Relaxed surfaces of Ta2Rh5Ge (Pbam)

Miller indices refer to the conventional cell with roughly a = 5.5 Å, b = 10.8 Å, c = 4.0 Å. A slab's termination, or an adsorbate's site, needn't be the most stable one. Unless it was free, the lattice is the bulk crystal's, which may come from another functional.

A (201) slab with Ge12Rh20 beyond the crystal's formula (Ge18Rh50Ta12), relaxed in r2SCAN:
80
Lattice="9.673 0 0 0 10.7142 0 0 0 24.579" pbc="T T F"
Ge 6.626 1.983 7.215
Ge 1.789 3.374 7.215
Rh 9.102 2.437 7.529
Rh 4.266 2.92 7.529
Rh 2.2 0.961 7.669
Rh 7.037 4.396 7.669
Ge 4.746 5.375 7.809
Ge 9.582 10.696 7.809
Rh 4.99 0.16 7.989
Rh 0.153 5.197 7.989
Ge 7.827 6.973 8.066
Ge 2.99 9.098 8.066
Rh 2.626 6.597 8.211
Rh 5.157 7.801 8.152
Rh 0.32 8.27 8.152
Rh 7.462 9.474 8.211
Ta 3.658 1.533 9.636
Ta 8.494 3.824 9.636
Rh 6.075 2.592 9.702
Rh 1.238 2.765 9.702
Rh 8.539 1.139 9.846
Rh 3.703 4.218 9.846
Ge 1.497 5.367 10.083
Rh 6.284 5.392 10.079
Rh 1.448 10.679 10.079
Ge 6.333 10.704 10.083
Ta 4.126 6.905 10.301
Ta 8.963 9.166 10.301
Rh 8.902 6.493 10.366
Rh 1.661 7.954 10.431
Rh 6.498 8.117 10.431
Rh 4.065 9.578 10.366
Ta 0.381 1.493 11.926
Ta 5.217 3.864 11.926
Rh 5.245 1.18 12.002
Rh 2.791 2.609 11.965
Rh 7.627 2.748 11.965
Rh 0.409 4.177 12.002
Ge 3.005 0 12.289
Rh 7.842 0 12.289
Rh 3.005 5.357 12.289
Ge 7.842 5.357 12.289
Rh 5.602 6.537 12.577
Rh 8.056 7.966 12.614
Rh 3.22 8.105 12.614
Rh 0.766 9.534 12.577
Ta 0.793 6.85 12.653
Ta 5.63 9.221 12.653
Rh 9.186 2.597 14.148
Rh 4.349 2.76 14.148
Rh 1.946 1.136 14.213
Rh 6.782 4.221 14.213
Ta 6.721 1.548 14.278
Ta 1.884 3.809 14.278
Rh 4.563 0.035 14.5
Ge 9.35 0.01 14.496
Ge 4.514 5.347 14.496
Rh 9.399 5.322 14.5
Rh 2.308 6.496 14.733
Rh 7.144 9.575 14.733
Ta 7.19 6.89 14.943
Rh 4.772 7.949 14.877
Rh 9.609 8.122 14.877
Ta 2.353 9.181 14.943
Rh 8.221 1.24 16.368
Rh 5.69 2.444 16.427
Rh 0.854 2.913 16.427
Rh 3.385 4.117 16.368
Ge 3.02 1.616 16.513
Ge 7.857 3.741 16.513
Rh 5.857 5.517 16.59
Rh 1.021 10.555 16.59
Ge 6.101 0.018 16.77
Ge 1.265 5.339 16.77
Rh 8.647 6.318 16.91
Rh 3.81 9.753 16.91
Rh 1.745 7.794 17.05
Rh 6.582 8.277 17.05
Ge 4.221 7.34 17.364
Ge 9.058 8.731 17.364

A (201) slab with Ge9Rh15 beyond the crystal's formula (Ge16Rh50Ta14), relaxed in r2SCAN:
80
Lattice="9.673 0 0 0 10.7142 0 0 0 24.579" pbc="T T F"
Ge 6.592 1.889 7.208
Ge 1.766 3.367 7.205
Rh 9.096 2.409 7.535
Rh 4.257 2.937 7.54
Rh 2.202 0.956 7.672
Rh 7.05 4.295 7.655
Ge 4.861 5.48 7.788
Ge 9.601 10.655 7.808
Rh 4.952 0.162 7.971
Rh 0.1 5.223 7.974
Rh 5.08 7.971 8.118
Rh 0.15 8.148 8.139
Ge 2.859 9.167 8.073
Rh 2.632 6.619 8.186
Ta 7.552 6.893 8.178
Rh 7.411 9.492 8.161
Ta 3.662 1.549 9.643
Ta 8.514 3.814 9.64
Rh 6.069 2.589 9.736
Rh 1.254 2.769 9.709
Rh 3.747 4.24 9.845
Rh 8.547 1.13 9.853
Ge 6.319 0.005 10.072
Ge 1.515 5.358 10.058
Rh 6.329 5.364 10.08
Rh 1.451 10.689 10.084
Rh 8.902 6.479 10.339
Ta 4.125 6.903 10.28
Ta 8.947 9.175 10.288
Rh 1.655 7.96 10.402
Rh 6.489 8.104 10.377
Rh 4.068 9.57 10.367
Ta 0.378 1.497 11.913
Rh 5.243 1.168 12.02
Rh 2.791 2.62 11.981
Rh 7.63 2.751 11.981
Ta 5.188 3.829 11.956
Rh 0.415 4.194 12.017
Ge 3.005 0 12.289
Rh 7.842 0 12.289
Rh 3.005 5.357 12.289
Ge 7.842 5.357 12.289
Rh 5.596 6.52 12.562
Ta 0.823 6.885 12.623
Rh 8.053 7.963 12.598
Rh 3.219 8.095 12.598
Rh 0.768 9.546 12.559
Ta 5.633 9.217 12.666
Rh 1.942 1.144 14.212
Rh 9.195 2.611 14.202
Rh 4.356 2.755 14.177
Rh 6.782 4.236 14.24
Ta 6.737 1.539 14.291
Ta 1.886 3.812 14.299
Rh 4.56 0.026 14.495
Ge 4.496 5.356 14.521
Rh 9.354 5.35 14.499
Ge 9.365 10.709 14.507
Rh 2.263 6.474 14.734
Rh 7.137 9.584 14.726
Rh 9.614 8.125 14.843
Ta 7.17 6.9 14.939
Rh 4.756 7.945 14.87
Ta 2.348 9.166 14.936
Rh 8.273 1.222 16.418
Rh 5.861 2.566 16.44
Ta 8.131 3.821 16.401
Rh 3.378 4.095 16.393
Ge 3.152 1.547 16.506
Rh 0.931 2.743 16.461
Rh 5.911 5.492 16.605
Rh 1.059 10.553 16.608
Ge 6.082 0.06 16.771
Ge 1.149 5.234 16.791
Rh 8.633 6.42 16.924
Rh 3.809 9.758 16.907
Rh 1.754 7.778 17.039
Rh 6.588 8.305 17.044
Ge 4.245 7.347 17.374
Ge 9.092 8.825 17.371

A (201) slab with Ge6Rh10 beyond the crystal's formula (Ge14Rh50Ta16), relaxed in r2SCAN:
80
Lattice="9.673 0 0 0 10.7142 0 0 0 24.579" pbc="T T F"
Ge 6.558 1.899 7.188
Ge 1.722 3.458 7.188
Rh 9.077 2.402 7.537
Rh 4.241 2.955 7.537
Rh 2.196 1.063 7.645
Rh 7.032 4.294 7.645
Ge 4.851 5.481 7.771
Ge 0.014 10.59 7.771
Rh 4.899 0.127 7.961
Rh 0.063 5.23 7.961
Rh 2.599 6.606 8.131
Rh 4.996 8.004 8.119
Rh 0.159 8.067 8.119
Rh 7.435 9.465 8.131
Ta 7.509 6.862 8.17
Ta 2.673 9.209 8.17
Ta 3.668 1.552 9.636
Ta 8.505 3.805 9.636
Rh 6.072 2.57 9.73
Rh 1.236 2.787 9.73
Rh 8.583 1.113 9.851
Rh 3.746 4.244 9.851
Ge 6.338 0.001 10.055
Ge 1.502 5.356 10.055
Rh 6.328 5.36 10.076
Rh 1.491 10.711 10.076
Rh 8.899 6.497 10.329
Ta 4.119 6.894 10.266
Ta 8.955 9.177 10.266
Rh 4.062 9.574 10.329
Rh 1.668 7.964 10.368
Rh 6.504 8.107 10.368
Ta 0.347 1.537 11.931
Ta 5.183 3.821 11.931
Rh 5.245 1.148 12.032
Rh 2.784 2.613 11.985
Rh 7.621 2.744 11.985
Rh 0.409 4.209 12.032
Ge 3.005 0 12.289
Rh 7.842 0 12.289
Rh 3.005 5.357 12.289
Ge 7.842 5.357 12.289
Rh 5.602 6.505 12.547
Rh 0.765 9.566 12.547
Ta 0.827 6.894 12.648
Rh 8.063 7.97 12.594
Rh 3.227 8.101 12.594
Ta 5.664 9.178 12.648
Rh 1.948 1.14 14.249
Rh 9.179 2.607 14.211
Rh 4.343 2.75 14.211
Rh 6.785 4.217 14.249
Ta 6.728 1.537 14.313
Ta 1.892 3.82 14.313
Rh 4.519 0.003 14.503
Ge 9.345 -0.001 14.524
Ge 4.509 5.358 14.524
Rh 9.356 5.354 14.503
Rh 2.264 6.47 14.728
Rh 7.101 9.601 14.728
Rh 4.775 7.927 14.849
Rh 9.611 8.144 14.849
Ta 7.179 6.909 14.943
Ta 2.343 9.162 14.943
Rh 8.248 1.249 16.448
Ta 3.338 1.505 16.409
Ta 8.174 3.852 16.409
Rh 3.412 4.108 16.448
Rh 5.851 2.647 16.46
Rh 1.015 2.71 16.46
Rh 5.948 5.484 16.618
Rh 1.111 10.587 16.618
Ge 5.997 0.124 16.808
Ge 1.16 5.233 16.808
Rh 8.652 6.42 16.934
Rh 3.815 9.651 16.934
Rh 1.77 7.759 17.042
Rh 6.607 8.313 17.042
Ge 4.289 7.256 17.39
Ge 9.126 8.815 17.39

A (201) slab with Ge9Rh15 beyond the crystal's formula (Ge16Rh50Ta14), relaxed in r2SCAN:
80
Lattice="9.673 0 0 0 10.7142 0 0 0 24.579" pbc="T T F"
Ge 6.774 2 7.237
Rh 4.404 2.882 7.528
Rh 2.196 1.221 7.634
Rh 9.265 2.617 7.553
Ta 2.035 3.87 7.607
Rh 7.014 4.41 7.667
Ge 4.701 5.365 7.717
Ge 9.61 0.104 7.799
Rh 9.624 5.392 7.9
Rh 4.985 0.156 7.984
Ge 7.756 7.128 8.068
Rh 5.065 7.797 8.13
Rh 0.382 8.401 8.129
Ge 2.953 9.162 8.061
Rh 2.537 6.498 8.156
Rh 7.479 9.578 8.184
Ta 3.673 1.521 9.638
Ta 8.5 3.86 9.637
Rh 6.09 2.613 9.746
Rh 1.246 2.73 9.721
Rh 3.674 4.214 9.799
Rh 8.545 1.175 9.854
Rh 1.44 10.682 10.047
Ge 6.331 0.004 10.088
Ge 1.441 5.377 10.071
Rh 6.249 5.382 10.085
Ta 4.114 6.894 10.292
Ta 8.954 9.182 10.279
Rh 4.053 9.574 10.35
Rh 8.873 6.513 10.376
Rh 1.674 7.937 10.411
Rh 6.483 8.115 10.389
Ta 5.239 3.857 11.95
Rh 5.245 1.182 12.021
Ta 0.373 1.473 11.972
Rh 2.79 2.606 11.982
Rh 7.649 2.741 11.988
Rh 0.422 4.169 12.01
Ge 3.005 0 12.289
Rh 7.842 0 12.289
Rh 3.005 5.357 12.289
Ge 7.842 5.357 12.289
Rh 5.589 6.545 12.569
Ta 0.772 6.858 12.629
Rh 8.035 7.973 12.591
Rh 3.22 8.108 12.597
Ta 5.638 9.241 12.607
Rh 0.766 9.532 12.558
Rh 1.957 1.14 14.229
Rh 9.201 2.599 14.19
Rh 4.337 2.777 14.168
Rh 6.81 4.201 14.203
Ta 6.729 1.532 14.3
Ta 1.896 3.82 14.287
Rh 4.57 0.033 14.532
Ge 4.57 5.338 14.508
Rh 9.435 5.332 14.494
Ge 9.353 10.71 14.491
Rh 7.139 9.539 14.725
Rh 2.337 6.5 14.78
Rh 9.593 8.101 14.833
Ta 7.183 6.854 14.942
Rh 4.765 7.984 14.858
Ta 2.338 9.193 14.941
Rh 8.205 1.136 16.395
Rh 0.945 2.918 16.449
Rh 3.473 4.217 16.422
Ge 3.057 1.552 16.518
Rh 5.629 2.314 16.45
Ge 7.927 3.586 16.511
Rh 1.026 10.558 16.595
Rh 6.06 5.323 16.679
Ge 6.074 10.61 16.78
Ge 1.31 5.35 16.862
Rh 8.67 6.304 16.912
Rh 3.815 9.493 16.945
Ta 3.976 6.844 16.972
Rh 6.418 8.097 17.026
Rh 1.607 7.832 17.051
Ge 8.91 8.715 17.342
